Relaxed structures: R-3m KLaTe2(10-14) on F-43m GaAs(110)

3 cells of KLaTe2(10-14) on 6 of GaAs(110), with [20-2-1] along [1-1-1]; the film is strained by +0.5% and −1.7% in the plane and +0.4% along its normal. The learned potential PET-MAD placed the film on the substrate, for up to three pairs of terminations. DFT then relaxed up to 6 Å on each side of the interface, with the rest of the substrate held and the rest of the film rigid, and the same atoms of each slab alone.

The interface (72 As, 72 Ga, 18 K, 18 La and 36 Te atoms), relaxed in r2SCAN+rVV10:
216
Lattice="7.9899 5.6497 0 -7.9899 11.2994 0 0 0 56" pbc="T T F"
As -0.008 1.229 6.853
As -4.003 6.878 6.853
As -0.008 6.878 6.853
As 3.987 6.878 6.853
As -4.003 12.528 6.853
As -0.008 12.528 6.853
Ga 1.99 2.421 7.522
Ga -2.005 8.071 7.522
Ga 1.99 8.071 7.522
Ga 5.985 8.071 7.522
Ga -2.005 13.72 7.522
Ga 1.99 13.72 7.522
Ga -0.001 0.015 9.006
Ga -3.996 5.665 9.006
Ga -0.001 5.665 9.006
Ga 3.994 5.665 9.006
Ga -3.996 11.314 9.006
Ga -0.001 11.314 9.006
As -2 4.246 9.106
As 1.995 4.246 9.106
As 5.99 4.246 9.106
As -5.995 9.896 9.106
As -2 9.896 9.106
As 1.995 9.896 9.106
As -0.001 1.387 11.072
Ga 1.997 2.811 11.104
As -3.996 7.037 11.072
As -0.001 7.037 11.072
As 3.994 7.037 11.072
Ga -1.998 8.46 11.104
Ga 1.997 8.46 11.104
Ga 5.992 8.46 11.104
As -3.996 12.687 11.072
As -0.001 12.687 11.072
Ga -1.998 14.11 11.104
Ga 1.997 14.11 11.104
Ga 0 0 13.085
As -1.998 4.237 13.085
As 1.998 4.237 13.085
As 5.992 4.237 13.085
Ga -3.995 5.65 13.085
Ga 0 5.65 13.085
Ga 3.995 5.65 13.085
As -5.992 9.887 13.085
As -1.997 9.887 13.085
As 1.997 9.887 13.085
Ga -3.995 11.299 13.085
Ga 0 11.299 13.085
As 0 1.412 15.083
Ga -1.997 2.825 15.083
Ga 1.998 2.825 15.083
As -3.995 7.062 15.083
As 0 7.062 15.083
As 3.995 7.062 15.083
Ga -5.992 8.475 15.083
Ga -1.998 8.475 15.083
Ga 1.998 8.475 15.083
As -3.995 12.712 15.083
As 0 12.712 15.083
Ga -1.998 14.124 15.083
Ga 0 0 17.08
As -1.998 4.237 17.08
As 1.998 4.237 17.08
As 5.992 4.237 17.08
Ga -3.995 5.65 17.08
Ga 0 5.65 17.08
Ga 3.995 5.65 17.08
As -5.992 9.887 17.08
As -1.997 9.887 17.08
As 1.997 9.887 17.08
Ga -3.995 11.299 17.08
Ga 0 11.299 17.08
As 0 1.412 19.078
Ga -1.997 2.825 19.078
Ga 1.998 2.825 19.078
As -3.995 7.062 19.078
As 0 7.062 19.078
As 3.995 7.062 19.078
Ga -5.992 8.475 19.078
Ga -1.998 8.475 19.078
Ga 1.998 8.475 19.078
As -3.995 12.712 19.078
As 0 12.712 19.078
Ga -1.998 14.124 19.078
Ga 0 0 21.075
As -1.998 4.237 21.075
As 1.998 4.237 21.075
As 5.992 4.237 21.075
Ga -3.995 5.65 21.075
Ga 0 5.65 21.075
Ga 3.995 5.65 21.075
As -5.992 9.887 21.075
As -1.997 9.887 21.075
As 1.997 9.887 21.075
Ga -3.995 11.299 21.075
Ga 0 11.299 21.075
As 0 1.412 23.073
Ga -1.997 2.825 23.073
Ga 1.998 2.825 23.073
As -3.995 7.062 23.073
As 0 7.062 23.073
As 3.995 7.062 23.073
Ga -5.992 8.475 23.073
Ga -1.998 8.475 23.073
Ga 1.998 8.475 23.073
As -3.995 12.712 23.073
As 0 12.712 23.073
Ga -1.998 14.124 23.073
Ga 3.991 11.293 25.027
As -2.004 4.231 25.066
As 2.01 4.229 25.062
Ga 0.006 5.636 25.053
Ga 4.021 5.607 25.054
Ga 7.978 5.655 25.063
As -6.007 9.898 25.063
As -1.98 9.905 25.069
As 1.982 9.891 25.069
Ga -3.993 11.301 25.069
Ga -0.004 11.345 25.129
As -1.978 15.49 25.117
As -4.019 7.208 26.928
As -0.004 1.398 27.045
Ga 2.083 8.447 27.046
Ga 5.979 8.43 27.043
Ga 1.963 2.828 27.067
As 4.01 6.991 27.063
As 0.017 7.082 27.069
Ga -1.965 8.534 27.096
As -3.998 12.715 27.1
Ga 1.912 14.209 27.113
As 0.006 12.691 27.23
Ga -1.99 14.117 27.194
Ga 4.008 11 28.362
Ga -0.028 5.222 28.62
Ga -3.957 10.868 28.665
As 6.029 4.497 29.052
Ga 3.794 5.596 29.082
As 2.148 9.712 29.131
Ga 0.098 11.024 29.095
As 1.938 4.014 29.207
As -2.102 4.103 29.154
As -6.051 9.835 29.171
Ga 0.187 0.381 29.305
As -1.94 9.676 29.262
Te -1.799 14.598 31.394
Te 3.594 6.892 31.505
K -0.042 7.58 31.796
La 3.962 10.141 31.83
Te 0.683 11.145 31.898
La 6.796 6.639 31.986
La 1.484 14.192 31.984
Te -3.507 7.617 32.169
K -2.71 11.111 32.166
K 2.672 3.653 32.295
Te -0.807 4.122 32.4
Te -6.046 11.673 32.4
Te 3.861 10.161 35.141
Te 6.568 6.423 35.236
Te 1.253 14.003 35.235
K 3.083 6.79 35.393
La -3.564 7.707 35.426
K 0.424 10.598 35.445
La -0.942 3.984 35.508
La -6.242 11.523 35.517
K -2.228 14.332 35.466
Te -0.395 7.184 35.574
Te -3.041 10.907 35.617
Te 2.274 3.422 35.662
Te -0.882 3.992 38.712
Te -3.545 7.759 38.712
Te -6.208 11.525 38.712
La 2.293 3.409 38.848
K 6.285 6.236 38.848
La -0.371 7.175 38.848
K 3.621 10.003 38.848
La -3.034 10.942 38.848
K 0.958 13.769 38.848
Te 2.799 6.592 38.986
Te 0.136 10.358 38.986
Te -2.528 14.125 38.986
Te 2.306 3.422 42.1
Te -0.357 7.188 42.1
Te -3.02 10.955 42.1
K -1.181 3.782 42.236
La 2.817 6.604 42.237
K -3.844 7.549 42.236
La 0.154 10.371 42.237
K -6.507 11.315 42.236
La -2.509 14.137 42.237
Te 5.987 6.021 42.374
Te 3.323 9.788 42.374
Te 0.66 13.554 42.374
Te 2.842 6.627 45.486
Te 0.179 10.394 45.486
Te -2.484 14.16 45.486
K 2.026 3.226 45.63
Te -1.468 3.581 45.649
La 5.999 6.033 45.621
K -0.637 6.992 45.63
Te -4.131 7.347 45.649
La 3.336 9.8 45.621
K -3.301 10.759 45.63
Te -6.795 11.114 45.649
La 0.673 13.566 45.621
La -1.352 3.664 48.774
La -4.015 7.43 48.774
La -6.678 11.197 48.774
Te 6.106 6.11 48.854
Te 3.442 9.877 48.854
Te 0.779 13.643 48.854
K 2.544 6.417 49.007
K -0.12 10.184 49.007
K -2.783 13.95 49.007
Te 1.693 2.99 49.165
Te -0.97 6.757 49.165
Te -3.634 10.523 49.165

The strained slab of R-3m KLaTe2(10-14) alone (18 K, 18 La and 36 Te atoms), relaxed in r2SCAN+rVV10:
72
Lattice="7.9899 5.6497 0 -7.9899 11.2994 0 0 0 30.72" pbc="T T F"
Te 3.429 7.053 6.738
Te 0.766 10.82 6.738
Te -1.897 14.586 6.738
K 2.581 3.629 6.851
K -0.082 7.396 6.851
K -2.745 11.162 6.851
Te -0.974 3.94 7.038
Te -3.637 7.706 7.038
Te -6.301 11.473 7.038
La 6.49 6.393 7.118
La 3.826 10.159 7.118
La 1.163 13.925 7.118
Te 6.604 6.471 10.245
Te 3.94 10.238 10.245
Te 1.277 14.004 10.245
La -0.852 4.024 10.276
K 3.106 6.823 10.267
La -3.515 7.791 10.276
K 0.442 10.589 10.267
La -6.178 11.557 10.276
K -2.221 14.356 10.267
Te 2.301 3.428 10.411
Te -0.362 7.195 10.411
Te -3.026 10.961 10.411
Te -0.852 4.022 13.529
Te -3.515 7.789 13.529
Te -6.178 11.555 13.529
La 2.322 3.439 13.665
K 6.315 6.266 13.665
La -0.341 7.205 13.665
K 3.651 10.033 13.665
La -3.004 10.972 13.665
K 0.988 13.799 13.665
Te 2.829 6.622 13.803
Te 0.165 10.388 13.803
Te -2.498 14.155 13.803
Te 2.336 3.452 16.918
Te -0.327 7.218 16.918
Te -2.99 10.985 16.918
K -1.151 3.812 17.054
La 2.847 6.634 17.054
K -3.814 7.579 17.054
La 0.184 10.401 17.054
K -6.477 11.345 17.054
La -2.48 14.167 17.054
Te 6.016 6.051 17.192
Te 3.353 9.818 17.192
Te 0.69 13.584 17.192
Te 2.872 6.657 20.303
Te 0.209 10.424 20.303
Te -2.455 14.19 20.303
K 2.056 3.256 20.448
La 6.029 6.063 20.439
K -0.608 7.022 20.448
La 3.366 9.829 20.439
K -3.271 10.789 20.448
La 0.703 13.596 20.439
Te -1.438 3.611 20.466
Te -4.102 7.377 20.466
Te -6.765 11.143 20.466
La -1.322 3.694 23.592
La -3.985 7.46 23.592
La -6.649 11.226 23.592
Te 6.136 6.14 23.671
Te 3.472 9.906 23.671
Te 0.809 13.673 23.671
K 2.574 6.447 23.824
K -0.09 10.213 23.824
K -2.753 13.98 23.824
Te 1.723 3.02 23.982
Te -0.941 6.787 23.982
Te -3.604 10.553 23.982
